Relaxed structures from a DFT study of these cases, among others:
- a bilayer of α-In2Se3-type Ga2S3 (fourfold side down) in AbBcA BaAcB stacking; sites lettered from the bottom, anions in capitals
- a bilayer of α-In2Se3-type Ga2S3 (fourfold side down) in AbBcA CbBaC stacking; sites lettered from the bottom, anions in capitals
- a bilayer of α-In2Se3-type Ga2S3 (fourfold side down) midway between AbBcA BaAcB and AbBcA CbBaC stacking; sites lettered from the bottom, anions in capitals
- a bilayer of α-In2Se3-type Ga2S3 (fourfold side down) in AbBcA AcCbA stacking; sites lettered from the bottom, anions in capitals
- a bilayer of α-In2Se3-type Ga2S3 (fourfold side down) sliding from AbBcA BaAcB to AbBcA CbBaC stacking; sites lettered from the bottom, anions in capitals
- a bilayer of α-In2Se3-type Ga2S3 (fourfold side down) with its upper layer shifted 1/6 of the cell's long diagonal from AbBcA AcCbA stacking; sites lettered from the bottom, anions in capitals
- a bilayer of α-In2Se3-type Ga2S3 (fourfold side down) with its upper layer shifted 5/12 of the cell's long diagonal from AbBcA AcCbA stacking; sites lettered from the bottom, anions in capitals
- a bilayer of α-In2Se3-type Ga2S3 (fourfold side down) with its upper layer shifted 7/12 of the cell's long diagonal from AbBcA AcCbA stacking; sites lettered from the bottom, anions in capitals

They can include metastable forms, forms that only their symmetry keeps from distorting, and reference structures, such as a clean host or a free molecule. Many lattices were held, and may come from another functional.

A free-standing sheet (4 Ga and 6 S atoms), relaxed in r2SCAN+rVV10:
10
Lattice="3.1114 -1.7964 0 3.1114 1.7964 0 0 0 30" pbc="T T F"
S 0 0 7.189
Ga 2.074 0 8.232
S 2.074 0 10.422
Ga 4.149 0 11.966
S 0 0 13.096
S 0 0 16.905
Ga 4.149 0 17.947
S 4.149 0 20.137
Ga 2.074 0 21.681
S 0 0 22.81

A free-standing sheet (4 Ga and 6 S atoms), relaxed in r2SCAN+rVV10 with the layers' lateral shift held:
10
Lattice="3.1114 -1.7964 0 3.1114 1.7964 0 0 0 30" pbc="T T F"
S 0.102 0 7.375
Ga 2.177 0 8.418
S 2.07 0 10.605
Ga 4.051 0 12.154
S 6.121 0 13.283
S 1.148 0 16.72
Ga 5.293 0 17.761
S 5.17 0 19.948
Ga 3.006 0 21.496
S 0.941 0 22.625

A free-standing sheet (4 Ga and 6 S atoms), relaxed in r2SCAN+rVV10:
10
Lattice="3.1114 -1.7964 0 3.1114 1.7964 0 0 0 30" pbc="T T F"
S 0 0 7.509
Ga 2.074 0 8.552
S 2.074 0 10.742
Ga 4.149 0 12.286
S 0 0 13.415
S 2.074 0 16.586
Ga 0 0 17.627
S 0 0 19.817
Ga 4.149 0 21.361
S 2.074 0 22.49

A free-standing sheet (4 Ga and 6 S atoms), relaxed in r2SCAN+rVV10 with the layers' lateral shift held:
10
Lattice="3.1114 -1.7964 0 3.1114 1.7964 0 0 0 30" pbc="T T F"
S 6.185 0 7.487
Ga 2.037 0 8.53
S 2.076 0 10.719
Ga 4.184 0 12.263
S 0.037 0 13.392
S 2.553 0 16.609
Ga 0.479 0 17.65
S 0.524 0 19.839
Ga 4.705 0 21.384
S 2.628 0 22.513

A free-standing sheet (4 Ga and 6 S atoms), relaxed in r2SCAN+rVV10 with the layers' lateral shift held:
10
Lattice="3.1114 -1.7964 0 3.1114 1.7964 0 0 0 30" pbc="T T F"
S 6.219 0 7.452
Ga 2.07 0 8.495
S 2.074 0 10.685
Ga 4.151 0 12.228
S 0.006 0 13.358
S 3.109 0 16.643
Ga 1.033 0 17.685
S 1.039 0 19.875
Ga 5.188 0 21.418
S 3.113 0 22.548

A free-standing sheet (4 Ga and 6 S atoms), relaxed in r2SCAN+rVV10 with the layers' lateral shift held:
10
Lattice="3.1114 -1.7964 0 3.1114 1.7964 0 0 0 30" pbc="T T F"
S 0.025 0 7.477
Ga 2.1 0 8.52
S 2.073 0 10.71
Ga 4.124 0 12.254
S 6.198 0 13.383
S 3.665 0 16.618
Ga 1.588 0 17.659
S 1.552 0 19.849
Ga 5.671 0 21.393
S 3.6 0 22.523

A free-standing sheet (4 Ga and 6 S atoms), relaxed in r2SCAN+rVV10:
10
Lattice="3.1114 -1.7964 0 3.1114 1.7964 0 0 0 30" pbc="T T F"
S 0 0 7.508
Ga 2.074 0 8.551
S 2.074 0 10.741
Ga 4.149 0 12.284
S 0 0 13.413
S 4.149 0 16.588
Ga 2.074 0 17.629
S 2.074 0 19.819
Ga 0 0 21.362
S 4.149 0 22.492

A free-standing sheet (4 Ga and 6 S atoms), relaxed in r2SCAN+rVV10 with the layers' lateral shift held:
10
Lattice="3.1114 -1.7964 0 3.1114 1.7964 0 0 0 30" pbc="T T F"
S 6.138 0 7.365
Ga 1.99 0 8.408
S 2.08 0 10.596
Ga 4.231 0 12.143
S 0.081 0 13.272
S 5.085 0 16.73
Ga 3.014 0 17.772
S 3.123 0 19.959
Ga 1.133 0 21.507
S 5.277 0 22.636

A free-standing sheet (4 Ga and 6 S atoms), relaxed in rev-vdW-DF2:
10
Lattice="3.132 -1.8082 0 3.132 1.8082 0 0 0 30" pbc="T T F"
S 0 0 7.165
Ga 2.088 0 8.225
S 2.088 0 10.436
Ga 4.176 0 11.979
S 0 0 13.127
S 0 0 16.874
Ga 4.176 0 17.935
S 4.176 0 20.145
Ga 2.088 0 21.689
S 0 0 22.835

A free-standing sheet (4 Ga and 6 S atoms), relaxed in rev-vdW-DF2 with the layers' lateral shift held:
10
Lattice="3.132 -1.8082 0 3.132 1.8082 0 0 0 30" pbc="T T F"
S 0.106 0 7.355
Ga 2.195 0 8.415
S 2.082 0 10.623
Ga 4.076 0 12.172
S 6.157 0 13.319
S 1.164 0 16.685
Ga 5.337 0 17.745
S 5.197 0 19.951
Ga 3.02 0 21.5
S 0.942 0 22.645

A free-standing sheet (4 Ga and 6 S atoms), relaxed in rev-vdW-DF2:
10
Lattice="3.132 -1.8082 0 3.132 1.8082 0 0 0 30" pbc="T T F"
S 0 0 7.491
Ga 2.088 0 8.552
S 2.088 0 10.763
Ga 4.176 0 12.306
S 0 0 13.452
S 2.088 0 16.548
Ga 0 0 17.608
S 0 0 19.819
Ga 4.176 0 21.363
S 2.088 0 22.508

A free-standing sheet (4 Ga and 6 S atoms), relaxed in rev-vdW-DF2 with the layers' lateral shift held:
10
Lattice="3.132 -1.8082 0 3.132 1.8082 0 0 0 30" pbc="T T F"
S 6.223 0 7.464
Ga 2.047 0 8.524
S 2.091 0 10.734
Ga 4.214 0 12.278
S 0.04 0 13.425
S 2.568 0 16.576
Ga 0.48 0 17.636
S 0.529 0 19.846
Ga 4.737 0 21.39
S 2.647 0 22.536

A free-standing sheet (4 Ga and 6 S atoms), relaxed in rev-vdW-DF2 with the layers' lateral shift held:
10
Lattice="3.132 -1.8082 0 3.132 1.8082 0 0 0 30" pbc="T T F"
S 6.255 0 7.43
Ga 2.078 0 8.49
S 2.089 0 10.701
Ga 4.184 0 12.244
S 0.01 0 13.391
S 3.126 0 16.61
Ga 1.037 0 17.67
S 1.047 0 19.88
Ga 5.225 0 21.424
S 3.137 0 22.57

A free-standing sheet (4 Ga and 6 S atoms), relaxed in rev-vdW-DF2 with the layers' lateral shift held:
10
Lattice="3.132 -1.8082 0 3.132 1.8082 0 0 0 30" pbc="T T F"
S 0.027 0 7.459
Ga 2.115 0 8.52
S 2.085 0 10.73
Ga 4.15 0 12.273
S 6.238 0 13.42
S 3.692 0 16.581
Ga 1.601 0 17.64
S 1.56 0 19.851
Ga 5.707 0 21.395
S 3.622 0 22.54

A free-standing sheet (4 Ga and 6 S atoms), relaxed in rev-vdW-DF2:
10
Lattice="3.132 -1.8082 0 3.132 1.8082 0 0 0 30" pbc="T T F"
S 0 0 7.489
Ga 2.088 0 8.549
S 2.088 0 10.76
Ga 4.176 0 12.303
S 0 0 13.449
S 4.176 0 16.551
Ga 2.088 0 17.611
S 2.088 0 19.822
Ga 0 0 21.365
S 4.176 0 22.511

A free-standing sheet (4 Ga and 6 S atoms), relaxed in rev-vdW-DF2 with the layers' lateral shift held:
10
Lattice="3.132 -1.8082 0 3.132 1.8082 0 0 0 30" pbc="T T F"
S 6.186 0 7.333
Ga 2.01 0 8.393
S 2.095 0 10.602
Ga 4.25 0 12.148
S 0.075 0 13.295
S 5.131 0 16.707
Ga 3.047 0 17.767
S 3.144 0 19.975
Ga 1.127 0 21.522
S 5.299 0 22.668

A free-standing sheet (4 Ga and 6 S atoms), relaxed in optB86b-vdW:
10
Lattice="3.1262 -1.8049 0 3.1262 1.8049 0 0 0 30" pbc="T T F"
S 0 0 7.17
Ga 2.084 0 8.232
S 2.084 0 10.44
Ga 4.168 0 11.983
S 0 0 13.132
S 0 0 16.869
Ga 4.168 0 17.932
S 4.168 0 20.141
Ga 2.084 0 21.683
S 0 0 22.83

A free-standing sheet (4 Ga and 6 S atoms), relaxed in optB86b-vdW with the layers' lateral shift held:
10
Lattice="3.1262 -1.8049 0 3.1262 1.8049 0 0 0 30" pbc="T T F"
S 0.106 0 7.358
Ga 2.192 0 8.42
S 2.077 0 10.626
Ga 4.068 0 12.173
S 6.145 0 13.321
S 1.164 0 16.682
Ga 5.33 0 17.745
S 5.186 0 19.948
Ga 3.013 0 21.496
S 0.938 0 22.642

A free-standing sheet (4 Ga and 6 S atoms), relaxed in optB86b-vdW:
10
Lattice="3.1262 -1.8049 0 3.1262 1.8049 0 0 0 30" pbc="T T F"
S 0 0 7.49
Ga 2.084 0 8.552
S 2.084 0 10.761
Ga 4.168 0 12.303
S 0 0 13.451
S 2.084 0 16.55
Ga 0 0 17.612
S 0 0 19.82
Ga 4.168 0 21.363
S 2.084 0 22.51

A free-standing sheet (4 Ga and 6 S atoms), relaxed in optB86b-vdW with the layers' lateral shift held:
10
Lattice="3.1262 -1.8049 0 3.1262 1.8049 0 0 0 30" pbc="T T F"
S 6.212 0 7.463
Ga 2.044 0 8.525
S 2.088 0 10.733
Ga 4.206 0 12.276
S 0.039 0 13.424
S 2.564 0 16.577
Ga 0.48 0 17.639
S 0.529 0 19.847
Ga 4.728 0 21.39
S 2.641 0 22.537

A free-standing sheet (4 Ga and 6 S atoms), relaxed in optB86b-vdW with the layers' lateral shift held:
10
Lattice="3.1262 -1.8049 0 3.1262 1.8049 0 0 0 30" pbc="T T F"
S 6.244 0 7.433
Ga 2.076 0 8.495
S 2.085 0 10.704
Ga 4.175 0 12.246
S 0.009 0 13.393
S 3.121 0 16.607
Ga 1.035 0 17.669
S 1.045 0 19.878
Ga 5.215 0 21.42
S 3.131 0 22.567

A free-standing sheet (4 Ga and 6 S atoms), relaxed in optB86b-vdW with the layers' lateral shift held:
10
Lattice="3.1262 -1.8049 0 3.1262 1.8049 0 0 0 30" pbc="T T F"
S 0.027 0 7.458
Ga 2.111 0 8.52
S 2.081 0 10.729
Ga 4.142 0 12.271
S 6.227 0 13.419
S 3.685 0 16.582
Ga 1.598 0 17.644
S 1.557 0 19.852
Ga 5.697 0 21.395
S 3.615 0 22.542

A free-standing sheet (4 Ga and 6 S atoms), relaxed in optB86b-vdW:
10
Lattice="3.1262 -1.8049 0 3.1262 1.8049 0 0 0 30" pbc="T T F"
S 0 0 7.488
Ga 2.084 0 8.551
S 2.084 0 10.76
Ga 4.168 0 12.301
S 0 0 13.449
S 4.168 0 16.552
Ga 2.084 0 17.613
S 2.084 0 19.822
Ga 0 0 21.364
S 4.168 0 22.512

A free-standing sheet (4 Ga and 6 S atoms), relaxed in optB86b-vdW with the layers' lateral shift held:
10
Lattice="3.1262 -1.8049 0 3.1262 1.8049 0 0 0 30" pbc="T T F"
S 6.173 0 7.336
Ga 2.004 0 8.399
S 2.093 0 10.606
Ga 4.243 0 12.151
S 0.076 0 13.299
S 5.119 0 16.703
Ga 3.039 0 17.765
S 3.14 0 19.972
Ga 1.126 0 21.517
S 5.29 0 22.664

A free-standing sheet (4 Ga and 6 S atoms), relaxed in LDA:
10
Lattice="3.0781 -1.7772 0 3.0781 1.7772 0 0 0 29" pbc="T T F"
S 0 0 6.759
Ga 2.052 0 7.808
S 2.052 0 9.99
Ga 4.104 0 11.501
S 0 0 12.638
S 0 0 16.363
Ga 4.104 0 17.413
S 4.104 0 19.595
Ga 2.052 0 21.106
S 0 0 22.24

A free-standing sheet (4 Ga and 6 S atoms), relaxed in LDA with the layers' lateral shift held:
10
Lattice="3.0781 -1.7772 0 3.0781 1.7772 0 0 0 29" pbc="T T F"
S 0.063 0 6.938
Ga 2.115 0 7.987
S 2.047 0 10.168
Ga 4.046 0 11.681
S 6.093 0 12.817
S 1.098 0 16.184
Ga 5.2 0 17.234
S 5.114 0 19.414
Ga 3.013 0 20.928
S 0.966 0 22.061

A free-standing sheet (4 Ga and 6 S atoms), relaxed in LDA:
10
Lattice="3.0781 -1.7772 0 3.0781 1.7772 0 0 0 29" pbc="T T F"
S 0 0 7.126
Ga 2.052 0 8.175
S 2.052 0 10.357
Ga 4.104 0 11.868
S 0 0 13.004
S 2.052 0 15.997
Ga 0 0 17.046
S 0 0 19.228
Ga 4.104 0 20.739
S 2.052 0 21.873

A free-standing sheet (4 Ga and 6 S atoms), relaxed in LDA with the layers' lateral shift held:
10
Lattice="3.0781 -1.7772 0 3.0781 1.7772 0 0 0 29" pbc="T T F"
S 6.122 0 7.091
Ga 2.017 0 8.14
S 2.056 0 10.322
Ga 4.136 0 11.833
S 0.034 0 12.97
S 2.53 0 16.031
Ga 0.478 0 17.081
S 0.521 0 19.263
Ga 4.65 0 20.775
S 2.596 0 21.909

A free-standing sheet (4 Ga and 6 S atoms), relaxed in LDA with the layers' lateral shift held:
10
Lattice="3.0781 -1.7772 0 3.0781 1.7772 0 0 0 29" pbc="T T F"
S 6.144 0 7.057
Ga 2.039 0 8.106
S 2.053 0 10.288
Ga 4.115 0 11.799
S 0.013 0 12.935
S 3.07 0 16.066
Ga 1.017 0 17.115
S 1.029 0 19.297
Ga 5.138 0 20.808
S 3.085 0 21.942

A free-standing sheet (4 Ga and 6 S atoms), relaxed in LDA with the layers' lateral shift held:
10
Lattice="3.0781 -1.7772 0 3.0781 1.7772 0 0 0 29" pbc="T T F"
S 0.016 0 7.084
Ga 2.068 0 8.132
S 2.05 0 10.315
Ga 4.089 0 11.825
S 6.141 0 12.962
S 3.617 0 16.039
Ga 1.562 0 17.088
S 1.535 0 19.27
Ga 5.62 0 20.782
S 3.569 0 21.916

A free-standing sheet (4 Ga and 6 S atoms), relaxed in LDA:
10
Lattice="3.0781 -1.7772 0 3.0781 1.7772 0 0 0 29" pbc="T T F"
S 0 0 7.125
Ga 2.052 0 8.173
S 2.052 0 10.356
Ga 4.104 0 11.866
S 0 0 13.002
S 4.104 0 15.999
Ga 2.052 0 17.047
S 2.052 0 19.23
Ga 0 0 20.741
S 4.104 0 21.875

A free-standing sheet (4 Ga and 6 S atoms), relaxed in LDA with the layers' lateral shift held:
10
Lattice="3.0781 -1.7772 0 3.0781 1.7772 0 0 0 29" pbc="T T F"
S 6.107 0 6.925
Ga 2.003 0 7.974
S 2.058 0 10.155
Ga 4.15 0 11.667
S 0.047 0 12.803
S 5.074 0 16.198
Ga 3.025 0 17.247
S 3.088 0 19.428
Ga 1.077 0 20.941
S 5.178 0 22.075

A free-standing sheet (4 Ga and 6 S atoms), relaxed in r2SCAN+rVV10 with the layers' lateral shift held:
10
Lattice="3.1114 -1.7964 0 3.1114 1.7964 0 0 0 30" pbc="T T F"
S 3.103 1.731 7.419
Ga 2.066 -0.066 8.462
S 2.073 0.002 10.651
Ga 4.156 0.064 12.196
S 3.121 -1.731 13.326
S 3.104 0.374 16.676
Ga 1.029 0.376 17.718
S 1.04 0.459 19.906
Ga 5.193 0.521 21.453
S 3.117 0.516 22.582
